Relaxed surfaces of HfZrC2 (P4/mmm)

Miller indices refer to the conventional cell with roughly a = 3.3 Å, c = 4.7 Å. A slab's termination, or an adsorbate's site, needn't be the most stable one. Unless it was free, the lattice is the bulk crystal's, which may come from another functional.

A (001) slab with CZr beyond the crystal's formula (C5Hf2Zr3), relaxed in r2SCAN:
10
Lattice="3.3064 0 0 0 3.3064 0 0 0 24.3514" pbc="T T F"
C 0 0 7.533
Zr 1.653 1.653 7.579
C 1.653 1.653 9.821
Hf 0 0 9.855
C 0 0 12.176
Zr 1.653 1.653 12.176
Hf 0 0 14.496
C 1.653 1.653 14.53
C 0 0 16.818
Zr 1.653 1.653 16.772

A (001) slab with CHf beyond the crystal's formula (C5Hf3Zr2), relaxed in r2SCAN:
10
Lattice="3.3064 0 0 0 3.3064 0 0 0 24.3514" pbc="T T F"
C 1.653 1.653 7.502
Hf 0 0 7.59
C 0 0 9.819
Zr 1.653 1.653 9.856
Hf 0 0 12.176
C 1.653 1.653 12.176
C 0 0 14.532
Zr 1.653 1.653 14.496
Hf 0 0 16.761
C 1.653 1.653 16.85

A (001) slab with Zr2 beyond the crystal's formula (C12Hf6Zr8), relaxed in r2SCAN:
26
Lattice="3.3064 0 0 0 6.6128 0 0 0 29.0271" pbc="T T F"
C 0 3.306 7.538
Zr 1.653 1.757 7.605
Zr 1.653 4.856 7.605
C 1.653 1.641 9.779
C 1.653 4.972 9.779
Hf 0 0 9.938
Hf 0 3.306 9.906
C 0 0 12.143
Zr 1.653 1.662 12.212
C 0 3.306 12.162
Zr 1.653 4.951 12.212
Hf 0 0 14.514
C 1.653 1.649 14.514
Hf 0 3.306 14.514
C 1.653 4.963 14.514
Zr 1.653 1.662 16.816
Zr 1.653 4.951 16.816
C 0 0 16.885
C 0 3.306 16.865
Hf 0 0 19.089
Hf 0 3.306 19.121
C 1.653 1.641 19.248
C 1.653 4.972 19.248
Zr 1.653 1.757 21.422
Zr 1.653 4.856 21.422
C 0 3.306 21.489
